Relaxed structures from a DFT study of the reaction MoO2Cl2 → MoO2Cl* + Cl* (dissociative adsorption) on bare anatase TiO2(101)

They can include metastable forms and reference structures, such as a clean host or a free molecule. Learned potentials proposed many of the starting structures, and made any amorphous part.

A slab (Cl2MoO98Ti48), relaxed in r2SCAN+rVV10 with the first 36 atoms held:
149
Lattice="11.3252 0 0 0 10.2475 0 0 0 30" pbc="T T F"
O 3.773 1.525 6
O 7.548 1.525 6
O 11.323 1.525 6
O 1.885 6.649 6
O 5.661 6.649 6
O 9.436 6.649 6
O 1.886 3.627 6.66
O 5.661 3.627 6.66
O 9.436 3.627 6.66
O 3.773 8.751 6.66
O 7.548 8.751 6.66
O 11.323 8.751 6.66
Ti 3.774 3.12 6.878
Ti 7.549 3.12 6.878
Ti 11.324 3.12 6.878
Ti 1.886 8.243 6.878
Ti 5.661 8.243 6.878
Ti 9.436 8.243 6.878
Ti 3.773 0.345 7.408
Ti 7.548 0.345 7.408
Ti 11.323 0.345 7.408
O 3.773 5.083 7.402
O 7.548 5.083 7.402
O 11.323 5.083 7.402
Ti 1.885 5.469 7.408
Ti 5.66 5.469 7.408
Ti 9.435 5.469 7.408
O 1.886 10.207 7.402
O 5.661 10.207 7.402
O 9.436 10.207 7.402
O 3.773 2.171 8.378
O 7.549 2.171 8.378
O 11.324 2.171 8.378
O 1.886 7.295 8.378
O 5.661 7.295 8.378
O 9.436 7.295 8.378
O 5.662 5.045 9.448
O 9.437 5.043 9.449
O 1.885 5.041 9.453
O 3.774 10.159 9.468
O 7.547 10.162 9.453
O 11.324 10.163 9.456
Ti 3.778 1.648 10.321
Ti 7.549 1.669 10.322
Ti 11.32 1.668 10.322
Ti 1.887 6.796 10.3
Ti 5.66 6.801 10.317
Ti 9.436 6.8 10.319
O 1.887 2.065 10.369
O 5.66 2.066 10.371
O 9.436 2.07 10.37
O 0.001 7.198 10.372
O 3.77 7.198 10.375
O 7.548 7.2 10.369
O -0.001 3.564 10.939
O 3.774 3.566 10.928
O 7.548 3.565 10.941
Ti 1.892 3.926 10.997
Ti 5.656 3.949 10.984
Ti 9.436 3.953 10.989
O 1.886 8.688 10.956
O 5.659 8.689 10.958
O 9.437 8.691 10.953
Ti 0 9.078 11.004
Ti 3.77 9.068 11.041
Ti 7.547 9.077 11
O 0.003 0.617 11.849
O 7.551 0.612 11.844
O 1.892 5.735 11.837
O 5.656 5.741 11.838
O 9.433 5.741 11.837
O 3.768 0.613 11.861
O 5.641 3.542 12.942
O 1.897 3.524 12.967
O 9.448 3.547 12.956
O 0.002 8.668 12.973
O 3.772 8.653 13.007
O 7.542 8.663 12.971
Ti 1.889 5.351 13.734
Ti 3.782 0.17 13.83
Ti 7.551 0.201 13.817
Ti 11.316 0.205 13.821
Ti 5.662 5.342 13.792
Ti 9.434 5.339 13.802
O -0.001 5.735 13.84
O 7.549 5.731 13.844
O 1.891 0.592 13.882
O 5.658 0.585 13.863
O 9.438 0.586 13.867
O 3.769 5.716 13.88
O 7.554 2.091 14.39
O 11.322 2.08 14.448
O 9.434 7.214 14.44
O 3.775 2.078 14.482
Ti 1.891 2.442 14.523
Ti 5.66 2.484 14.466
Ti 9.433 2.494 14.485
O 1.886 7.199 14.473
O 5.658 7.201 14.469
Ti 7.548 7.614 14.506
Ti 11.324 7.609 14.502
Ti 3.771 7.582 14.604
O 5.697 4.248 15.315
O 1.847 4.267 15.306
O 9.435 4.255 15.339
O 0.014 9.38 15.362
O 3.77 9.37 15.386
O 7.547 9.377 15.359
O 5.746 2.024 16.404
O 9.402 2.019 16.432
O 11.275 7.159 16.442
O 1.843 2.069 16.526
O 3.785 7.145 16.535
O 7.559 7.137 16.452
Ti 1.885 3.977 17.171
O 3.779 4.333 17.206
Ti 5.629 3.887 17.331
Ti 9.423 3.853 17.389
O 7.54 4.244 17.376
O 11.315 4.248 17.373
Ti 3.809 8.938 17.413
Ti 7.55 8.963 17.418
Ti 11.303 8.997 17.4
O 5.673 9.346 17.413
O 1.893 9.429 17.442
O 9.436 9.37 17.396
Ti 5.672 1.096 17.909
Ti 9.424 1.086 17.943
Ti 11.296 6.216 17.947
O 3.811 0.605 18.036
Ti 7.548 6.187 17.957
O 11.311 0.607 18.134
Ti 1.908 1.004 18.063
O 1.847 5.738 18.061
O 7.546 0.572 18.177
O 5.676 5.691 18.172
O 9.426 5.681 18.182
Ti 3.778 6.17 18.164
O 5.515 2.71 18.759
O 9.434 2.69 18.805
O 2.126 2.913 18.8
O 7.559 7.798 18.822
O 11.321 7.824 18.806
O 3.775 7.834 18.882
O 3.583 4.882 19.897
Cl 2.096 0.81 20.506
Mo 2.875 3.398 20.488
O 1.61 3.9 21.449
Cl 4.471 2.623 21.89

A slab (Cl2MoO98Ti48), relaxed in r2SCAN+rVV10 with the first 36 atoms held:
149
Lattice="11.3252 0 0 0 10.2475 0 0 0 30" pbc="T T F"
O 3.773 1.525 6
O 7.548 1.525 6
O 11.323 1.525 6
O 1.885 6.649 6
O 5.661 6.649 6
O 9.436 6.649 6
O 1.886 3.627 6.66
O 5.661 3.627 6.66
O 9.436 3.627 6.66
O 3.773 8.751 6.66
O 7.548 8.751 6.66
O 11.323 8.751 6.66
Ti 3.774 3.12 6.878
Ti 7.549 3.12 6.878
Ti 11.324 3.12 6.878
Ti 1.886 8.243 6.878
Ti 5.661 8.243 6.878
Ti 9.436 8.243 6.878
Ti 3.773 0.345 7.408
Ti 7.548 0.345 7.408
Ti 11.323 0.345 7.408
O 3.773 5.083 7.402
O 7.548 5.083 7.402
O 11.323 5.083 7.402
Ti 1.885 5.469 7.408
Ti 5.66 5.469 7.408
Ti 9.435 5.469 7.408
O 1.886 10.207 7.402
O 5.661 10.207 7.402
O 9.436 10.207 7.402
O 3.773 2.171 8.378
O 7.549 2.171 8.378
O 11.324 2.171 8.378
O 1.886 7.295 8.378
O 5.661 7.295 8.378
O 9.436 7.295 8.378
O 5.66 5.043 9.449
O 9.438 5.042 9.449
O 1.886 5.039 9.457
O 3.774 10.161 9.462
O 7.547 10.163 9.452
O 11.324 10.164 9.454
Ti 3.777 1.657 10.322
Ti 7.548 1.67 10.321
Ti 11.322 1.669 10.321
Ti 1.887 6.79 10.305
Ti 5.66 6.798 10.319
Ti 9.436 6.798 10.319
O 1.887 2.068 10.371
O 5.661 2.068 10.372
O 9.436 2.07 10.37
O 0.001 7.195 10.372
O 3.77 7.195 10.374
O 7.548 7.198 10.369
O 0 3.564 10.943
O 3.774 3.564 10.938
O 7.548 3.566 10.943
O 1.886 8.688 10.949
O 9.437 8.69 10.948
Ti 1.89 3.931 11.008
Ti 5.658 3.951 10.989
Ti 9.436 3.952 10.99
O 5.659 8.689 10.952
Ti 0.001 9.076 10.998
Ti 3.769 9.071 11.02
Ti 7.547 9.075 10.995
O 0.004 0.615 11.846
O 7.551 0.612 11.842
O 1.89 5.734 11.843
O 5.657 5.74 11.84
O 9.434 5.738 11.838
O 3.768 0.611 11.855
O 5.647 3.54 12.95
O 1.893 3.525 12.979
O 9.447 3.541 12.957
O 0.004 8.664 12.965
O 3.77 8.652 12.991
O 7.542 8.661 12.964
Ti 3.781 0.18 13.823
Ti 7.55 0.2 13.812
Ti 11.318 0.204 13.815
Ti 1.888 5.333 13.755
Ti 5.662 5.333 13.802
Ti 9.434 5.332 13.805
O 0 5.723 13.847
O 1.89 0.59 13.881
O 5.659 0.584 13.86
O 9.439 0.586 13.862
O 3.769 5.713 13.872
O 7.548 5.719 13.85
O 7.552 2.086 14.402
O 9.434 7.21 14.428
O 3.776 2.074 14.473
O 11.323 2.076 14.456
Ti 1.889 2.44 14.546
Ti 5.661 2.483 14.475
Ti 9.433 2.488 14.485
O 1.885 7.198 14.468
O 5.659 7.2 14.457
Ti 0 7.604 14.489
Ti 7.548 7.609 14.496
Ti 3.77 7.59 14.555
O 5.677 4.244 15.33
O 9.435 4.248 15.341
O 1.865 4.262 15.33
O 0.011 9.372 15.352
O 3.773 9.363 15.371
O 7.55 9.368 15.352
O 5.726 2.012 16.41
O 9.404 2.008 16.432
O 7.559 7.125 16.444
O 11.268 7.148 16.432
O 1.866 2.052 16.522
O 3.797 7.133 16.505
Ti 1.893 3.946 17.22
O 3.777 4.281 17.287
Ti 9.431 3.843 17.388
Ti 5.65 3.86 17.361
O 7.546 4.234 17.374
O 11.312 4.244 17.369
Ti 3.811 8.947 17.402
Ti 7.555 8.947 17.405
Ti 11.302 8.978 17.387
O 5.677 9.334 17.397
O 1.89 9.414 17.413
O 9.438 9.357 17.384
Ti 5.682 1.075 17.912
Ti 9.42 1.074 17.94
Ti 11.297 6.203 17.934
O 1.858 5.737 18.038
Ti 7.545 6.177 17.95
O 3.816 0.592 18.063
O 11.307 0.586 18.14
Ti 1.887 0.978 18.068
Ti 3.773 6.179 18.078
O 7.553 0.551 18.173
O 5.673 5.682 18.164
O 9.427 5.674 18.179
O 5.605 2.679 18.773
O 9.441 2.676 18.804
O 1.98 2.892 18.83
O 0 7.811 18.796
O 7.561 7.788 18.814
O 3.77 7.826 18.852
O 2.057 0.85 20.085
Cl 3.513 4.75 20.445
Mo 2.508 2.486 20.645
O 1.32 2.9 21.734
Cl 4.345 1.903 21.831

A slab (Cl2MoO98Ti48), relaxed in r2SCAN+rVV10 with the first 36 atoms held:
149
Lattice="11.3252 0 0 0 10.2475 0 0 0 30" pbc="T T F"
O 3.773 1.525 6
O 7.548 1.525 6
O 11.323 1.525 6
O 1.885 6.649 6
O 5.661 6.649 6
O 9.436 6.649 6
O 1.886 3.627 6.66
O 5.661 3.627 6.66
O 9.436 3.627 6.66
O 3.773 8.751 6.66
O 7.548 8.751 6.66
O 11.323 8.751 6.66
Ti 3.774 3.12 6.878
Ti 7.549 3.12 6.878
Ti 11.324 3.12 6.878
Ti 1.886 8.243 6.878
Ti 5.661 8.243 6.878
Ti 9.436 8.243 6.878
Ti 3.773 0.345 7.408
Ti 7.548 0.345 7.408
Ti 11.323 0.345 7.408
O 3.773 5.083 7.402
O 7.548 5.083 7.402
O 11.323 5.083 7.402
Ti 1.885 5.469 7.408
Ti 5.66 5.469 7.408
Ti 9.435 5.469 7.408
O 1.886 10.207 7.402
O 5.661 10.207 7.402
O 9.436 10.207 7.402
O 3.773 2.171 8.378
O 7.549 2.171 8.378
O 11.324 2.171 8.378
O 1.886 7.295 8.378
O 5.661 7.295 8.378
O 9.436 7.295 8.378
O 5.66 5.04 9.45
O 7.549 10.164 9.45
O 1.887 5.038 9.458
O 9.438 5.041 9.45
O 3.772 10.165 9.452
O 11.323 10.162 9.459
Ti 3.775 1.671 10.321
Ti 7.549 1.67 10.32
Ti 11.323 1.659 10.32
Ti 1.885 6.79 10.313
Ti 5.661 6.796 10.32
Ti 9.437 6.795 10.319
O 1.886 2.069 10.372
O 5.661 2.071 10.369
O 9.437 2.069 10.371
O 0 7.192 10.374
O 3.77 7.193 10.372
O 7.549 7.195 10.369
O 0 3.564 10.942
O 3.772 3.564 10.948
O 7.549 3.565 10.945
O 1.885 8.687 10.944
O 5.66 8.689 10.943
O 9.438 8.689 10.946
Ti 1.883 3.939 11.006
Ti 9.439 3.948 10.991
Ti 5.662 3.952 10.991
Ti -0.001 9.071 11.014
Ti 3.77 9.074 10.992
Ti 7.548 9.074 10.991
O 3.769 0.614 11.844
O 7.547 0.611 11.84
O 1.879 5.731 11.849
O 5.661 5.736 11.84
O 9.437 5.736 11.842
O 0.005 0.611 11.852
O 1.882 3.522 12.986
O 5.655 3.538 12.96
O 9.453 3.533 12.952
O 0.002 8.652 12.98
O 3.765 8.66 12.956
O 7.552 8.658 12.958
Ti 3.779 0.2 13.809
Ti 7.548 0.197 13.808
Ti 11.322 0.183 13.818
Ti 1.881 5.322 13.783
Ti 5.662 5.323 13.808
Ti 9.434 5.325 13.804
O 3.768 5.711 13.85
O 1.886 0.587 13.879
O 5.66 0.584 13.859
O 9.44 0.583 13.855
O 0 5.703 13.876
O 7.546 5.708 13.856
O 7.547 2.082 14.404
O 5.661 7.205 14.417
O 9.435 7.197 14.445
O 0.002 2.068 14.479
O 3.777 2.071 14.459
Ti 1.885 2.451 14.536
Ti 5.663 2.483 14.488
Ti 9.436 2.473 14.478
O 1.883 7.194 14.456
Ti 3.77 7.596 14.477
Ti 7.546 7.605 14.487
Ti 11.322 7.589 14.537
O 5.644 4.243 15.348
O 9.417 4.236 15.333
O 3.77 9.359 15.342
O 7.55 9.363 15.345
O 1.899 4.246 15.357
O 0 9.36 15.359
O 5.71 2.002 16.429
O 9.379 1.998 16.416
O 3.817 7.127 16.418
O 7.53 7.119 16.433
O 1.92 2.029 16.519
O 11.303 7.127 16.48
Ti 1.864 3.897 17.286
O 11.313 4.264 17.306
Ti 5.656 3.825 17.397
Ti 9.434 3.85 17.358
O 3.764 4.202 17.416
O 7.541 4.218 17.38
Ti 7.553 8.939 17.4
Ti 11.291 8.945 17.392
Ti 3.803 8.964 17.366
O 5.67 9.336 17.38
O 9.427 9.333 17.381
O 1.885 9.394 17.39
Ti 5.686 1.056 17.932
Ti 9.424 1.068 17.926
Ti 3.786 6.189 17.926
Ti 7.54 6.169 17.936
Ti 1.891 0.967 18.02
O 1.903 5.709 18.049
Ti 11.312 6.178 18.042
O 3.802 0.576 18.075
O 11.294 0.574 18.082
O 9.415 5.682 18.131
O 7.554 0.537 18.172
O 5.657 5.664 18.162
O 5.657 2.652 18.805
O 9.491 2.68 18.775
O 3.764 7.796 18.781
O 7.545 7.774 18.806
O 11.323 7.82 18.83
O 1.689 2.782 18.876
Cl 1.931 0.471 20.464
Cl 0.183 4.987 20.461
Mo 0.995 2.763 20.769
O 10.912 2.08 21.38
O 2.019 3.088 22.054

A slab (Cl2MoO98Ti48), relaxed in r2SCAN+rVV10 with the first 36 atoms held:
149
Lattice="11.3252 0 0 0 10.2475 0 0 0 30" pbc="T T F"
O 3.773 1.525 6
O 7.548 1.525 6
O 11.323 1.525 6
O 1.886 6.649 6
O 5.661 6.649 6
O 9.436 6.649 6
O 1.886 3.627 6.66
O 5.661 3.627 6.66
O 9.436 3.627 6.66
O 3.773 8.751 6.66
O 7.548 8.751 6.66
O 11.323 8.751 6.66
Ti 3.774 3.12 6.878
Ti 7.549 3.12 6.878
Ti 11.324 3.12 6.878
Ti 1.886 8.243 6.878
Ti 5.661 8.243 6.878
Ti 9.436 8.243 6.878
Ti 3.773 0.345 7.408
Ti 7.548 0.345 7.408
Ti 11.323 0.345 7.408
O 3.773 5.083 7.402
O 7.548 5.083 7.402
O 11.324 5.083 7.402
Ti 1.885 5.469 7.408
Ti 5.66 5.469 7.408
Ti 9.435 5.469 7.408
O 1.886 10.207 7.402
O 5.661 10.207 7.402
O 9.436 10.207 7.402
O 3.774 2.171 8.378
O 7.549 2.171 8.378
O 11.324 2.171 8.378
O 1.886 7.295 8.378
O 5.661 7.295 8.378
O 9.436 7.295 8.378
O 5.66 5.043 9.449
O 9.436 5.045 9.447
O 1.887 5.041 9.452
O 3.773 10.162 9.456
O 7.55 10.162 9.454
O 11.323 10.159 9.468
Ti 11.319 1.65 10.32
Ti 3.778 1.669 10.322
Ti 7.548 1.669 10.321
Ti 1.886 6.797 10.3
Ti 5.662 6.801 10.318
Ti 9.439 6.801 10.317
O 1.885 2.065 10.37
O 5.661 2.07 10.37
O 9.436 2.066 10.372
O 0.002 7.198 10.375
O 3.77 7.198 10.372
O 7.55 7.2 10.368
O 3.772 3.564 10.94
O 7.549 3.566 10.941
O 11.324 3.565 10.929
Ti 1.88 3.927 10.996
Ti 9.44 3.949 10.984
Ti 5.661 3.954 10.989
O 1.886 8.687 10.957
O 5.661 8.69 10.953
O 9.439 8.689 10.959
Ti 0.001 9.07 11.038
Ti 3.771 9.078 11.003
Ti 7.549 9.077 10.999
O 3.768 0.616 11.848
O 7.545 0.612 11.844
O 1.88 5.734 11.837
O 5.664 5.741 11.836
O 9.442 5.741 11.838
O 0.003 0.612 11.86
O 9.458 3.541 12.943
O 1.875 3.524 12.968
O 5.649 3.547 12.956
O 0.001 8.652 13.007
O 3.77 8.667 12.973
O 7.555 8.663 12.971
Ti 1.883 5.35 13.735
Ti 3.782 0.204 13.821
Ti 7.545 0.201 13.816
Ti 11.315 0.172 13.83
Ti 5.665 5.339 13.802
Ti 9.437 5.341 13.793
O 3.772 5.734 13.839
O 7.548 5.731 13.843
O 1.882 0.592 13.882
O 5.659 0.585 13.868
O 9.439 0.585 13.862
O 0.003 5.715 13.88
O 3.776 2.08 14.449
O 7.543 2.09 14.391
O 5.663 7.213 14.441
O 11.323 2.076 14.483
Ti 1.88 2.442 14.523
Ti 5.662 2.494 14.485
Ti 9.434 2.483 14.465
O 1.886 7.198 14.474
O 9.439 7.2 14.471
Ti 3.773 7.607 14.5
Ti 7.549 7.613 14.506
Ti 0.001 7.585 14.6
O 9.4 4.248 15.315
O 1.926 4.267 15.307
O 5.662 4.255 15.339
O 0.002 9.369 15.384
O 3.757 9.38 15.362
O 7.55 9.376 15.359
O 5.696 2.019 16.433
O 9.351 2.024 16.403
O 3.823 7.158 16.442
O 1.93 2.068 16.526
O 7.538 7.136 16.452
O 11.311 7.145 16.535
Ti 1.89 3.978 17.172
O 11.318 4.332 17.206
Ti 9.47 3.886 17.331
Ti 5.678 3.852 17.389
O 3.783 4.247 17.375
O 7.557 4.243 17.377
Ti 11.288 8.937 17.412
Ti 3.794 8.996 17.399
Ti 7.547 8.962 17.418
O 9.424 9.346 17.412
O 1.88 9.427 17.442
O 5.662 9.369 17.397
Ti 5.674 1.085 17.943
Ti 9.425 1.095 17.907
Ti 3.802 6.216 17.947
O 11.286 0.605 18.032
Ti 7.549 6.187 17.957
O 3.786 0.606 18.133
Ti 1.863 1.003 18.061
O 1.925 5.738 18.06
O 7.551 0.571 18.176
O 5.672 5.681 18.182
O 9.421 5.69 18.172
Ti 11.319 6.171 18.16
O 5.665 2.689 18.805
O 9.583 2.708 18.758
O 1.647 2.912 18.801
O 3.776 7.824 18.806
O 7.538 7.797 18.822
O 11.322 7.834 18.881
O 0.19 4.879 19.897
Cl 1.667 0.806 20.505
Mo 0.896 3.395 20.488
O 2.161 3.896 21.451
Cl 10.622 2.622 21.889

A slab (Cl2MoO98Ti48), relaxed in r2SCAN+rVV10 with the first 36 atoms held:
149
Lattice="11.3252 0 0 0 10.2475 0 0 0 30" pbc="T T F"
O 3.773 1.525 6
O 7.548 1.525 6
O 11.323 1.525 6
O 1.885 6.649 6
O 5.661 6.649 6
O 9.436 6.649 6
O 1.886 3.627 6.66
O 5.661 3.627 6.66
O 9.436 3.627 6.66
O 3.773 8.751 6.66
O 7.548 8.751 6.66
O 11.323 8.751 6.66
Ti 3.774 3.12 6.878
Ti 7.549 3.12 6.878
Ti 11.324 3.12 6.878
Ti 1.886 8.243 6.878
Ti 5.661 8.243 6.878
Ti 9.436 8.243 6.878
Ti 3.773 0.345 7.408
Ti 7.548 0.345 7.408
Ti 11.323 0.345 7.408
O 3.773 5.083 7.402
O 7.548 5.083 7.402
O 11.323 5.083 7.402
Ti 1.885 5.469 7.408
Ti 5.66 5.469 7.408
Ti 9.435 5.469 7.408
O 1.886 10.207 7.402
O 5.661 10.207 7.402
O 9.436 10.207 7.402
O 3.773 2.171 8.378
O 7.549 2.171 8.378
O 11.324 2.171 8.378
O 1.886 7.295 8.378
O 5.661 7.295 8.378
O 9.436 7.295 8.378
O 5.66 5.044 9.45
O 9.438 5.043 9.449
O 1.885 5.038 9.454
O 3.774 10.161 9.467
O 7.548 10.164 9.452
O 11.324 10.163 9.46
Ti 3.779 1.652 10.32
Ti 7.548 1.671 10.321
Ti 11.318 1.664 10.321
Ti 1.889 6.796 10.294
Ti 5.661 6.8 10.318
Ti 9.437 6.8 10.318
O 1.886 2.066 10.369
O 5.66 2.068 10.373
O 9.436 2.071 10.372
O 0.003 7.197 10.374
O 3.77 7.197 10.376
O 7.548 7.201 10.367
O 0 3.565 10.941
O 3.773 3.565 10.937
O 7.548 3.566 10.945
Ti 1.889 3.921 11.003
Ti 5.657 3.952 10.992
Ti 9.437 3.954 10.992
O 1.886 8.686 10.955
O 5.659 8.69 10.955
O 9.438 8.691 10.951
Ti 0.001 9.073 11.015
Ti 3.77 9.069 11.038
Ti 7.548 9.077 10.998
O 7.55 0.615 11.842
O 1.892 5.732 11.833
O 5.659 5.744 11.838
O 9.434 5.743 11.837
O 0.009 0.619 11.854
O 3.762 0.618 11.859
O 1.89 3.523 12.986
O 5.64 3.548 12.952
O 9.453 3.548 12.957
O 0.002 8.668 12.978
O 3.773 8.662 12.999
O 7.547 8.667 12.966
Ti 1.891 5.359 13.716
Ti 3.784 0.185 13.823
Ti 7.547 0.212 13.812
Ti 11.313 0.205 13.817
Ti 5.665 5.346 13.8
Ti 9.437 5.344 13.804
O 0.003 5.733 13.842
O 7.55 5.735 13.845
O 1.887 0.603 13.901
O 5.656 0.597 13.861
O 9.44 0.598 13.864
O 3.771 5.726 13.869
O 7.549 2.098 14.394
O 0 2.081 14.486
O 3.772 2.083 14.491
Ti 5.658 2.495 14.482
Ti 9.432 2.498 14.489
O 1.887 7.209 14.453
O 5.659 7.208 14.47
O 9.439 7.214 14.451
Ti 0.001 7.603 14.524
Ti 7.548 7.62 14.501
Ti 1.889 2.441 14.558
Ti 3.769 7.589 14.589
O 1.869 4.298 15.314
O 5.681 4.261 15.327
O 9.44 4.267 15.337
O 7.545 9.386 15.348
O 0.003 9.375 15.356
O 3.775 9.38 15.372
O 5.73 2.039 16.42
O 9.369 2.041 16.427
O 7.562 7.151 16.445
O -0.001 7.144 16.467
O 3.757 7.154 16.517
O 1.881 2.125 16.601
Ti 1.892 3.95 17.131
O 3.779 4.314 17.293
Ti 5.647 3.89 17.358
Ti 9.444 3.874 17.383
O 0.001 4.271 17.362
O 7.552 4.266 17.376
Ti 3.82 8.972 17.386
Ti 7.545 8.973 17.411
Ti 11.278 9.007 17.374
O 1.892 9.448 17.413
O 5.673 9.365 17.383
O 9.421 9.372 17.371
Ti 5.68 1.113 17.932
Ti 9.415 1.103 17.934
Ti 7.559 6.202 17.949
Ti 11.309 6.232 18.022
O 3.819 0.623 18.07
O 11.282 0.625 18.057
O 7.546 0.57 18.188
Ti 1.905 0.915 18.181
O 1.864 5.695 18.177
O 5.684 5.718 18.156
O 9.434 5.705 18.176
Ti 3.805 6.213 18.152
O 5.613 2.722 18.78
O 9.457 2.706 18.797
O 7.554 7.812 18.817
O 11.306 7.877 18.807
O 3.794 7.882 18.857
O 2.014 3.008 18.982
O 3.63 5.232 20.036
Mo 2.226 4.228 20.312
Cl 1.859 0.41 20.375
Cl 0.238 5.299 20.732
O 2.531 3.386 21.717

A slab (Cl2MoO98Ti48), relaxed in r2SCAN+rVV10 with the first 36 atoms held:
149
Lattice="11.3252 0 0 0 10.2475 0 0 0 30" pbc="T T F"
O 3.773 1.525 6
O 7.548 1.525 6
O 11.323 1.525 6
O 1.885 6.649 6
O 5.661 6.649 6
O 9.436 6.649 6
O 1.886 3.627 6.66
O 5.661 3.627 6.66
O 9.436 3.627 6.66
O 3.773 8.751 6.66
O 7.548 8.751 6.66
O 11.323 8.751 6.66
Ti 3.774 3.12 6.878
Ti 7.549 3.12 6.878
Ti 11.324 3.12 6.878
Ti 1.886 8.243 6.878
Ti 5.661 8.243 6.878
Ti 9.436 8.243 6.878
Ti 3.773 0.345 7.408
Ti 7.548 0.345 7.408
Ti 11.323 0.345 7.408
O 3.773 5.083 7.402
O 7.548 5.083 7.402
O 11.323 5.083 7.402
Ti 1.885 5.469 7.408
Ti 5.66 5.469 7.408
Ti 9.435 5.469 7.408
O 1.886 10.207 7.402
O 5.661 10.207 7.402
O 9.436 10.207 7.402
O 3.773 2.171 8.378
O 7.549 2.171 8.378
O 11.324 2.171 8.378
O 1.886 7.295 8.378
O 5.661 7.295 8.378
O 9.436 7.295 8.378
O 5.66 5.044 9.45
O 1.886 5.039 9.452
O 9.437 5.043 9.45
O 3.774 10.161 9.465
O 7.548 10.164 9.453
O 11.323 10.161 9.464
Ti 3.78 1.657 10.319
Ti 7.549 1.671 10.321
Ti 11.317 1.656 10.319
Ti 1.887 6.8 10.291
Ti 5.662 6.8 10.318
Ti 9.437 6.799 10.318
O 1.886 2.066 10.367
O 5.661 2.069 10.372
O 9.436 2.069 10.372
O 0.002 7.197 10.375
O 3.77 7.198 10.375
O 7.549 7.202 10.368
O -0.001 3.565 10.937
O 3.773 3.565 10.937
O 7.548 3.566 10.946
Ti 1.886 3.919 10.996
Ti 5.658 3.953 10.993
Ti 9.438 3.953 10.993
O 1.886 8.686 10.955
O 5.659 8.691 10.956
O 9.439 8.69 10.956
Ti 0 9.07 11.031
Ti 3.771 9.07 11.03
Ti 7.548 9.077 11.001
O 7.549 0.616 11.843
O 1.886 5.734 11.831
O 5.661 5.743 11.837
O 9.436 5.743 11.838
O 0.007 0.619 11.857
O 3.764 0.619 11.857
O 1.886 3.522 12.979
O 5.641 3.55 12.957
O 9.457 3.549 12.957
O 0.003 8.665 12.992
O 3.769 8.665 12.993
O 7.549 8.67 12.968
Ti 1.887 5.373 13.707
Ti 3.786 0.195 13.819
Ti 7.548 0.215 13.813
Ti 11.312 0.196 13.819
Ti 5.664 5.347 13.803
Ti 9.435 5.346 13.804
O 7.549 5.734 13.848
O 1.886 0.605 13.893
O 5.657 0.601 13.863
O 9.44 0.602 13.863
O 0.004 5.736 13.854
O 3.769 5.737 13.854
O 7.549 2.101 14.396
O 0.001 2.082 14.493
O 3.772 2.083 14.493
Ti 1.885 2.443 14.541
Ti 5.66 2.501 14.49
Ti 9.434 2.5 14.49
O 1.886 7.205 14.48
O 5.662 7.215 14.454
O 9.436 7.215 14.454
Ti 7.549 7.623 14.504
Ti 3.774 7.597 14.569
Ti 11.323 7.598 14.568
O 1.887 4.293 15.296
O 5.663 4.268 15.334
O 9.433 4.269 15.334
O 7.549 9.386 15.349
O 0.004 9.385 15.363
O 3.769 9.385 15.364
O 5.734 2.047 16.428
O 9.364 2.047 16.427
O 7.549 7.15 16.452
O 3.819 7.163 16.501
O 11.279 7.163 16.5
O 1.887 2.136 16.617
Ti 1.888 3.984 17.104
O 3.781 4.291 17.338
O 11.316 4.291 17.337
Ti 5.65 3.886 17.38
Ti 9.449 3.886 17.38
O 7.549 4.277 17.369
Ti 3.833 8.993 17.377
Ti 7.549 8.973 17.415
Ti 11.265 8.993 17.377
O 5.68 9.376 17.376
O 9.418 9.377 17.376
O 1.887 9.45 17.404
Ti 5.684 1.113 17.935
Ti 9.414 1.113 17.935
O 1.886 5.768 17.985
Ti 7.549 6.203 17.96
O 3.82 0.631 18.055
O 11.278 0.631 18.056
Ti 1.886 0.908 18.138
Ti 3.804 6.235 18.109
Ti 11.295 6.235 18.107
O 7.549 0.571 18.195
O 5.676 5.709 18.199
O 9.422 5.709 18.199
O 5.637 2.716 18.796
O 9.462 2.716 18.796
O 7.549 7.819 18.823
O 3.793 7.899 18.838
O 11.305 7.899 18.837
O 1.885 3.121 19.032
O 0.429 5.36 20.075
O 3.343 5.36 20.074
Mo 1.886 4.434 20.243
Cl 1.886 0.469 20.357
Cl 1.885 3.507 22.261
